Relaxed structures from a DFT study of Sb on Rh's site at the 1/2⟨110⟩ 60° dislocation in Rh (Fm-3m)

They can include metastable forms and reference structures, such as a clean host or a free molecule. Learned potentials proposed many of the starting structures, and made any amorphous part.

The defect in the dipole's cell (Rh629Sb), relaxed in PBEsol with the first 426 atoms held:
630
Lattice="40.6923 0 -0.6684 1.2043 26.2167 0.6924 0 0 8.0214" pbc="T T T"
Rh 39.639 9.877 -0.299
Rh 38.204 7.618 -0.202
Rh 35.098 9.699 -0.171
Rh 36.579 11.949 -0.233
Rh 33.527 14.043 -0.163
Rh 33.828 0.95 -0.06
Rh 35.337 3.162 -0.056
Rh 32.133 5.243 -0.098
Rh 36.815 5.379 -0.078
Rh 24.398 7.395 -0.107
Rh 29.011 7.377 -0.102
Rh 19.806 7.525 -0.113
Rh 33.62 7.463 -0.122
Rh 25.966 9.565 -0.075
Rh 30.534 9.587 -0.102
Rh 21.406 9.667 -0.066
Rh 27.502 11.751 -0.056
Rh 32.038 11.811 -0.119
Rh 38.6 1.124 0.007
Rh 40.088 3.338 0.003
Rh 22.964 11.813 -0.026
Rh 2.021 7.829 0.24
Rh 0.868 5.543 0.703
Rh 35.343 20.712 0.672
Rh 36.815 22.917 0.705
Rh 38.303 25.131 0.701
Rh 2.701 1.299 0.774
Rh 40.088 20.876 0.786
Rh 41.566 23.092 0.764
Rh 7.524 1.367 0.937
Rh 4.237 3.482 0.891
Rh 40.325 14.306 0.942
Rh 38.699 18.637 0.91
Rh 12.33 1.321 1.006
Rh 9.119 3.534 1.036
Rh 40.47 7.722 1.049
Rh 38.845 12.043 1.031
Rh 37.264 16.377 1.008
Rh 13.991 3.427 1.091
Rh 5.761 5.64 1.101
Rh 37.373 9.78 1.11
Rh 35.793 14.118 1.095
Rh 29.797 5.202 1.227
Rh 34.471 5.305 1.249
Rh 15.682 5.508 1.171
Rh 10.679 5.668 1.161
Rh 22.096 7.448 1.227
Rh 26.704 7.371 1.234
Rh 31.317 7.41 1.23
Rh 35.918 7.533 1.186
Rh 17.535 7.624 1.223
Rh 13.092 7.872 1.235
Rh 32.817 9.634 1.207
Rh 34.31 11.87 1.167
Rh 31.266 13.992 1.238
Rh 36.211 1.033 1.312
Rh 32.972 3.09 1.255
Rh 37.709 3.246 1.306
Rh 39.172 5.462 1.281
Rh 8.712 7.89 1.279
Rh 23.683 9.601 1.267
Rh 28.251 9.561 1.252
Rh 19.139 9.757 1.275
Rh 14.644 9.988 1.295
Rh 10.167 10.113 1.344
Rh 25.233 11.763 1.299
Rh 29.769 11.771 1.255
Rh 20.701 11.896 1.32
Rh 16.198 12.118 1.341
Rh 4.257 7.856 1.431
Rh 5.706 10.07 1.444
Rh 7.198 12.293 1.428
Rh 11.697 12.292 1.371
Rh 17.765 14.255 1.383
Rh 13.247 14.443 1.402
Rh 8.709 14.504 1.432
Rh 14.805 16.59 1.442
Rh 2.382 25.305 1.436
Rh 2.685 12.212 1.54
Rh 4.172 14.444 1.496
Rh 1.112 16.556 1.548
Rh 5.676 16.668 1.478
Rh 10.244 16.691 1.451
Rh 2.59 18.792 1.498
Rh 7.199 18.879 1.478
Rh 11.812 18.861 1.483
Rh 4.077 21.012 1.474
Rh 13.427 21.012 1.526
Rh 8.749 21.069 1.501
Rh 5.6 23.218 1.488
Rh 7.151 25.407 1.544
Rh 1.209 9.975 1.613
Rh 10.326 23.24 1.551
Rh 11.919 25.398 1.622
Rh 35.906 25.035 1.999
Rh 0.304 1.219 2.051
Rh 1.797 3.434 2.077
Rh 37.731 20.793 2.1
Rh 39.194 23.009 2.075
Rh 40.692 25.222 2.07
Rh 5.11 1.342 2.204
Rh 40.986 18.722 2.196
Rh 9.931 1.367 2.315
Rh 6.673 3.512 2.323
Rh 3.327 5.594 2.303
Rh 41.111 12.137 2.288
Rh 39.531 16.474 2.272
Rh 36.434 18.532 2.334
Rh 11.568 3.517 2.406
Rh 39.639 9.877 2.374
Rh 36.579 11.949 2.441
Rh 38.059 14.212 2.351
Rh 35.003 16.28 2.438
Rh 13.223 5.612 2.504
Rh 8.193 5.663 2.482
Rh 38.204 7.618 2.472
Rh 35.098 9.699 2.502
Rh 33.527 14.043 2.511
Rh 33.828 0.95 2.613
Rh 35.337 3.162 2.617
Rh 32.133 5.243 2.576
Rh 36.815 5.379 2.596
Rh 24.398 7.395 2.567
Rh 29.011 7.377 2.572
Rh 19.806 7.525 2.561
Rh 33.62 7.463 2.552
Rh 15.296 7.746 2.563
Rh 10.905 7.923 2.589
Rh 25.966 9.565 2.599
Rh 30.534 9.587 2.572
Rh 21.406 9.667 2.608
Rh 16.886 9.868 2.619
Rh 22.964 11.813 2.648
Rh 27.502 11.751 2.618
Rh 32.038 11.811 2.554
Rh 38.6 1.124 2.681
Rh 40.088 3.338 2.677
Rh 6.492 7.859 2.666
Rh 7.936 10.096 2.723
Rh 12.404 10.082 2.652
Rh 18.446 12.002 2.666
Rh 13.949 12.223 2.691
Rh 9.446 12.31 2.731
Rh 15.511 14.36 2.73
Rh 4.946 12.263 2.812
Rh 6.442 14.485 2.795
Rh 10.978 14.492 2.751
Rh 3.393 16.621 2.843
Rh 7.96 16.694 2.798
Rh 12.528 16.655 2.783
Rh 4.893 18.845 2.82
Rh 14.114 18.809 2.823
Rh 9.506 18.885 2.816
Rh 1.739 20.95 2.801
Rh 6.413 21.054 2.822
Rh 3.238 23.165 2.794
Rh 4.764 25.371 2.82
Rh 2.021 7.829 2.913
Rh 3.464 10.04 2.855
Rh 1.901 14.385 2.884
Rh 11.086 21.055 2.852
Rh 7.963 23.243 2.859
Rh 12.687 23.206 2.908
Rh 9.538 25.418 2.928
Rh 35.343 20.712 3.346
Rh 2.701 1.299 3.447
Rh 0.868 5.543 3.376
Rh 36.815 22.917 3.379
Rh 41.566 23.092 3.438
Rh 38.303 25.131 3.375
Rh 40.088 20.876 3.459
Rh 7.524 1.367 3.611
Rh 4.237 3.482 3.565
Rh 40.325 14.306 3.616
Rh 38.699 18.637 3.584
Rh 12.33 1.321 3.679
Rh 9.119 3.534 3.71
Rh 40.47 7.722 3.722
Rh 38.845 12.043 3.705
Rh 37.264 16.377 3.682
Rh 13.991 3.427 3.765
Rh 15.682 5.508 3.845
Rh 5.761 5.64 3.775
Rh 10.679 5.668 3.835
Rh 37.373 9.78 3.784
Rh 34.31 11.87 3.84
Rh 35.793 14.118 3.769
Rh 32.972 3.09 3.929
Rh 29.797 5.202 3.901
Rh 34.471 5.305 3.923
Rh 22.096 7.448 3.901
Rh 26.704 7.371 3.908
Rh 31.317 7.41 3.904
Rh 35.918 7.533 3.86
Rh 17.535 7.624 3.897
Rh 13.092 7.872 3.909
Rh 23.683 9.601 3.941
Rh 28.251 9.561 3.926
Rh 32.817 9.634 3.881
Rh 19.139 9.757 3.949
Rh 29.769 11.771 3.929
Rh 31.266 13.992 3.912
Rh 36.211 1.033 3.985
Rh 37.709 3.246 3.98
Rh 39.172 5.462 3.955
Rh 8.712 7.89 3.953
Rh 14.644 9.988 3.969
Rh 10.167 10.113 4.018
Rh 25.233 11.763 3.972
Rh 20.7 11.896 3.994
Rh 16.198 12.118 4.015
Rh 11.697 12.292 4.044
Rh 4.257 7.856 4.105
Rh 5.706 10.07 4.117
Rh 7.198 12.293 4.102
Rh 17.765 14.255 4.057
Rh 13.247 14.443 4.076
Rh 8.709 14.504 4.106
Rh 14.805 16.59 4.116
Rh 10.244 16.691 4.125
Rh 4.077 21.012 4.148
Rh 2.382 25.305 4.11
Rh 2.685 12.212 4.213
Rh 4.172 14.444 4.17
Rh 1.112 16.556 4.222
Rh 5.676 16.668 4.152
Rh 2.59 18.792 4.172
Rh 7.199 18.879 4.152
Rh 11.812 18.861 4.156
Rh 13.427 21.012 4.2
Rh 8.749 21.069 4.175
Rh 5.6 23.218 4.161
Rh 10.326 23.24 4.225
Rh 7.151 25.407 4.217
Rh 1.209 9.975 4.286
Rh 11.919 25.398 4.295
Rh 0.304 1.219 4.725
Rh 39.194 23.009 4.749
Rh 35.906 25.035 4.672
Rh 40.692 25.222 4.744
Rh 1.797 3.434 4.751
Rh 37.731 20.793 4.774
Rh 5.11 1.342 4.877
Rh 39.531 16.474 4.946
Rh 40.986 18.722 4.87
Rh 9.931 1.367 4.989
Rh 6.672 3.512 4.996
Rh 3.327 5.594 4.977
Rh 39.639 9.877 5.048
Rh 41.111 12.137 4.962
Rh 38.059 14.212 5.025
Rh 36.434 18.532 5.008
Rh 11.568 3.517 5.079
Rh 38.204 7.618 5.146
Rh 36.579 11.949 5.114
Rh 35.003 16.28 5.112
Rh 32.133 5.243 5.25
Rh 13.223 5.612 5.177
Rh 8.193 5.663 5.156
Rh 24.398 7.395 5.241
Rh 29.011 7.377 5.246
Rh 19.806 7.525 5.234
Rh 33.62 7.463 5.226
Rh 15.296 7.746 5.237
Rh 30.534 9.587 5.246
Rh 35.098 9.699 5.176
Rh 32.038 11.811 5.228
Rh 33.527 14.043 5.185
Rh 33.828 0.95 5.287
Rh 35.337 3.162 5.291
Rh 40.088 3.338 5.35
Rh 36.815 5.379 5.27
Rh 6.492 7.859 5.34
Rh 10.905 7.923 5.263
Rh 25.966 9.565 5.272
Rh 21.406 9.667 5.282
Rh 16.886 9.868 5.293
Rh 12.404 10.082 5.325
Rh 22.964 11.813 5.321
Rh 27.502 11.751 5.292
Rh 18.446 12.002 5.34
Rh 38.6 1.124 5.354
Rh 7.936 10.096 5.397
Rh 13.949 12.223 5.365
Rh 9.446 12.31 5.404
Rh 15.511 14.36 5.403
Rh 10.978 14.492 5.425
Rh 3.464 10.04 5.529
Rh 4.946 12.263 5.486
Rh 6.442 14.485 5.469
Rh 3.393 16.621 5.517
Rh 7.96 16.694 5.472
Rh 12.528 16.655 5.456
Rh 4.893 18.845 5.494
Rh 14.114 18.809 5.497
Rh 9.506 18.885 5.49
Rh 1.739 20.95 5.475
Rh 6.413 21.054 5.496
Rh 11.086 21.055 5.526
Rh 3.238 23.165 5.468
Rh 7.963 23.243 5.533
Rh 4.764 25.371 5.494
Rh 2.021 7.829 5.587
Rh 1.901 14.385 5.557
Rh 12.687 23.206 5.582
Rh 9.538 25.418 5.602
Rh 0.868 5.543 6.05
Rh 35.343 20.712 6.02
Rh 38.303 25.131 6.049
Rh 2.701 1.299 6.121
Rh 40.088 20.876 6.133
Rh 36.815 22.917 6.052
Rh 41.566 23.092 6.112
Rh 4.237 3.482 6.239
Rh 7.524 1.367 6.284
Rh 40.325 14.306 6.29
Rh 38.699 18.637 6.258
Rh 12.33 1.321 6.353
Rh 13.991 3.427 6.438
Rh 9.119 3.534 6.383
Rh 5.761 5.64 6.449
Rh 40.47 7.722 6.396
Rh 38.845 12.043 6.378
Rh 35.793 14.118 6.442
Rh 37.264 16.377 6.356
Rh 15.682 5.508 6.518
Rh 10.679 5.668 6.509
Rh 35.918 7.533 6.533
Rh 37.373 9.78 6.457
Rh 34.31 11.87 6.514
Rh 32.972 3.09 6.603
Rh 29.797 5.202 6.575
Rh 34.471 5.305 6.596
Rh 39.172 5.462 6.629
Rh 22.096 7.448 6.574
Rh 26.704 7.371 6.581
Rh 31.317 7.41 6.577
Rh 17.535 7.624 6.571
Rh 8.712 7.89 6.627
Rh 13.092 7.872 6.583
Rh 23.683 9.601 6.614
Rh 28.251 9.561 6.599
Rh 32.817 9.634 6.554
Rh 19.139 9.757 6.622
Rh 14.644 9.988 6.643
Rh 25.233 11.763 6.646
Rh 29.769 11.771 6.602
Rh 31.266 13.992 6.585
Rh 36.211 1.033 6.659
Rh 37.709 3.246 6.654
Rh 10.167 10.113 6.691
Rh 20.701 11.896 6.667
Rh 16.198 12.118 6.689
Rh 11.697 12.292 6.718
Rh 17.765 14.255 6.731
Rh 4.257 7.856 6.778
Rh 5.706 10.071 6.791
Rh 7.198 12.293 6.775
Rh 4.172 14.444 6.843
Rh 13.247 14.443 6.75
Rh 8.709 14.504 6.78
Rh 14.805 16.59 6.79
Rh 5.676 16.668 6.826
Rh 10.244 16.691 6.799
Rh 2.59 18.792 6.846
Rh 7.199 18.879 6.826
Rh 11.812 18.861 6.83
Rh 4.077 21.012 6.821
Rh 8.749 21.069 6.848
Rh 5.6 23.218 6.835
Rh 2.382 25.305 6.784
Rh 2.685 12.212 6.887
Rh 1.112 16.556 6.895
Rh 13.427 21.012 6.874
Rh 10.326 23.24 6.898
Rh 7.151 25.407 6.891
Rh 1.209 9.975 6.96
Rh 11.919 25.398 6.969
Rh 35.906 25.035 7.346
Rh 0.304 1.219 7.398
Rh 1.797 3.434 7.424
Rh 37.731 20.793 7.447
Rh 39.194 23.009 7.422
Rh 40.692 25.222 7.417
Rh 40.986 18.722 7.544
Rh 5.11 1.342 7.551
Rh 41.111 12.137 7.635
Rh 39.531 16.474 7.62
Rh 9.931 1.367 7.662
Rh 6.672 3.512 7.67
Rh 3.327 5.594 7.651
Rh 38.059 14.212 7.698
Rh 36.434 18.532 7.681
Rh 11.568 3.517 7.753
Rh 8.193 5.663 7.829
Rh 35.003 16.28 7.785
Rh 13.223 5.612 7.851
Rh 15.296 7.746 7.911
Rh 10.905 7.924 7.936
Rh 6.492 7.859 8.014
Rh 16.886 9.868 7.967
Rh 12.404 10.082 7.999
Rh 18.446 12.002 8.014
Rh 13.949 12.223 8.038
Rh 7.936 10.096 8.07
Rh 9.446 12.31 8.078
Rh 15.511 14.36 8.078
Rh 6.442 14.485 8.143
Rh 10.978 14.492 8.1
Rh 7.96 16.694 8.146
Rh 12.528 16.655 8.131
Rh 1.739 20.95 8.149
Rh 3.238 23.165 8.142
Rh 3.464 10.04 8.202
Rh 4.946 12.263 8.16
Rh 1.901 14.385 8.232
Rh 3.393 16.621 8.191
Rh 4.893 18.845 8.168
Rh 14.114 18.809 8.171
Rh 9.506 18.885 8.164
Rh 6.413 21.054 8.171
Rh 11.086 21.055 8.2
Rh 7.963 23.243 8.207
Rh 4.764 25.371 8.168
Rh 12.687 23.206 8.256
Rh 9.538 25.418 8.276
Rh 19.521 1.012 -0.28
Rh 24.294 0.859 -0.239
Rh 29.069 0.854 -0.16
Rh 25.886 3.017 -0.17
Rh 21.154 3.12 -0.207
Rh 30.613 3.041 -0.11
Rh 22.784 5.244 -0.148
Rh 27.462 5.188 -0.124
Rh 29.014 13.961 -0.052
Rh 24.513 13.961 0.005
Rh 26.044 16.138 0.029
Rh 23.122 18.377 0.139
Rh 27.5 18.362 0.096
Rh 25.609 20.559 0.215
Rh 30.472 20.614 0.288
Rh 22.154 22.832 0.304
Rh 27.194 22.724 0.371
Rh 23.855 24.971 0.405
Rh 31.994 22.775 0.496
Rh 28.709 24.898 0.451
Rh 33.516 24.959 0.605
Rh 17.126 1.121 1.041
Rh 26.677 0.837 1.128
Rh 21.901 0.929 1.085
Rh 23.525 3.05 1.146
Rh 18.777 3.21 1.116
Rh 34.191 18.426 1.134
Rh 31.45 0.888 1.232
Rh 28.248 3.014 1.194
Rh 25.124 5.201 1.199
Rh 20.435 5.313 1.182
Rh 32.748 16.212 1.193
Rh 26.765 13.943 1.318
Rh 28.274 16.156 1.324
Rh 22.261 14.032 1.358
Rh 23.806 16.165 1.397
Rh 19.324 16.388 1.43
Rh 29.721 18.39 1.381
Rh 25.304 18.317 1.459
Rh 20.915 18.512 1.483
Rh 16.403 18.731 1.489
Rh 22.981 20.644 1.54
Rh 18.125 20.851 1.539
Rh 28.053 20.582 1.581
Rh 19.784 22.948 1.618
Rh 15.047 23.142 1.587
Rh 24.645 22.74 1.656
Rh 29.576 22.744 1.745
Rh 26.287 24.882 1.747
Rh 21.464 25.034 1.697
Rh 16.68 25.251 1.659
Rh 32.903 20.66 1.765
Rh 31.113 24.918 1.855
Rh 34.421 22.824 1.974
Rh 24.291 0.853 2.436
Rh 19.512 1.016 2.395
Rh 14.729 1.229 2.364
Rh 16.39 3.316 2.442
Rh 29.062 0.85 2.512
Rh 25.885 3.014 2.503
Rh 21.158 3.111 2.467
Rh 22.783 5.244 2.526
Rh 18.072 5.404 2.511
Rh 30.611 3.039 2.563
Rh 27.461 5.187 2.55
Rh 29.014 13.96 2.621
Rh 30.505 16.181 2.605
Rh 31.956 18.392 2.613
Rh 24.514 13.96 2.679
Rh 20.013 14.138 2.709
Rh 26.044 16.135 2.704
Rh 21.565 16.268 2.753
Rh 17.071 16.498 2.774
Rh 23.118 18.382 2.81
Rh 27.498 18.362 2.77
Rh 18.674 18.63 2.825
Rh 25.533 20.577 2.878
Rh 20.515 20.751 2.876
Rh 15.767 20.943 2.871
Rh 17.422 23.052 2.936
Rh 30.476 20.608 2.96
Rh 27.11 22.706 3.022
Rh 22.207 22.831 2.958
Rh 19.067 25.148 3.011
Rh 14.297 25.34 2.98
Rh 23.877 24.927 3.056
Rh 28.692 24.884 3.124
Rh 31.989 22.775 3.168
Rh 33.517 24.959 3.278
Rh 21.903 0.926 3.748
Rh 17.126 1.121 3.717
Rh 26.674 0.835 3.803
Rh 23.525 3.049 3.82
Rh 18.777 3.21 3.791
Rh 34.191 18.426 3.808
Rh 31.451 0.889 3.905
Rh 28.247 3.013 3.867
Rh 25.124 5.201 3.873
Rh 20.435 5.315 3.853
Rh 32.748 16.213 3.867
Rh 26.765 13.943 3.992
Rh 22.261 14.032 4.032
Rh 28.274 16.156 3.999
Rh 23.806 16.166 4.068
Rh 19.324 16.388 4.103
Rh 25.304 18.314 4.124
Rh 29.722 18.388 4.052
Rh 20.914 18.512 4.158
Rh 16.403 18.73 4.162
Rh 22.969 20.638 4.213
Rh 28.06 20.586 4.243
Rh 18.123 20.85 4.21
Rh 24.648 22.716 4.316
Rh 19.787 22.946 4.276
Rh 15.049 23.142 4.259
Rh 16.68 25.25 4.334
Rh 32.901 20.662 4.44
Rh 29.588 22.745 4.405
Rh 26.283 24.878 4.421
Rh 21.467 25.036 4.356
Rh 31.116 24.92 4.528
Rh 34.423 22.825 4.647
Rh 14.729 1.229 5.037
Rh 24.293 0.854 5.111
Rh 19.52 1.012 5.068
Rh 21.154 3.121 5.141
Rh 16.39 3.316 5.116
Rh 29.069 0.853 5.184
Rh 25.884 3.016 5.175
Rh 30.612 3.041 5.237
Rh 22.784 5.244 5.199
Rh 27.461 5.187 5.224
Rh 18.073 5.404 5.185
Rh 29.014 13.961 5.295
Rh 30.506 16.182 5.279
Rh 31.956 18.394 5.287
Rh 24.513 13.961 5.352
Rh 20.013 14.138 5.382
Rh 26.044 16.136 5.378
Rh 21.566 16.267 5.427
Rh 17.07 16.497 5.448
Rh 27.502 18.363 5.442
Rh 23.121 18.376 5.482
Rh 18.671 18.63 5.498
Rh 25.636 20.533 5.522
Rh 20.493 20.743 5.548
Rh 15.769 20.943 5.544
Rh 30.477 20.613 5.636
Rh 22.138 22.826 5.607
Rh 17.416 23.052 5.61
Rh 27.184 22.719 5.682
Rh 23.86 24.947 5.724
Rh 19.072 25.143 5.684
Rh 14.297 25.339 5.654
Rh 31.995 22.776 5.845
Rh 28.711 24.896 5.796
Rh 33.516 24.96 5.952
Rh 21.908 0.922 6.423
Rh 17.126 1.12 6.389
Rh 26.688 0.849 6.477
Rh 23.523 3.048 6.493
Rh 28.247 3.013 6.541
Rh 18.779 3.208 6.464
Rh 25.124 5.2 6.547
Rh 20.436 5.314 6.528
Rh 32.748 16.213 6.541
Rh 34.191 18.426 6.482
Rh 31.451 0.888 6.579
Rh 26.764 13.943 6.666
Rh 22.261 14.032 6.706
Rh 23.806 16.168 6.743
Rh 28.275 16.153 6.672
Rh 29.722 18.389 6.727
Rh 19.324 16.388 6.777
Rh 25.301 18.327 6.806
Rh 20.912 18.507 6.832
Rh 16.403 18.73 6.836
Rh 22.893 20.61 6.883
Rh 28.061 20.585 6.923
Rh 18.123 20.852 6.886
Rh 15.049 23.142 6.934
Sb 24.636 22.687 6.992
Rh 19.794 22.945 6.958
Rh 21.468 25.032 7.037
Rh 16.682 25.25 7.007
Rh 32.897 20.66 7.112
Rh 29.571 22.748 7.084
Rh 26.315 24.892 7.098
Rh 31.113 24.918 7.202
Rh 34.419 22.824 7.321
Rh 14.729 1.229 7.711
Rh 16.39 3.315 7.789
Rh 18.073 5.404 7.858
Rh 30.506 16.181 7.953
Rh 31.955 18.393 7.961
Rh 20.013 14.139 8.056
Rh 21.566 16.267 8.101
Rh 17.07 16.498 8.122
Rh 18.672 18.631 8.173
Rh 20.497 20.745 8.227
Rh 15.769 20.943 8.219
Rh 17.416 23.052 8.283
Rh 14.298 25.34 8.327
Rh 19.072 25.143 8.358
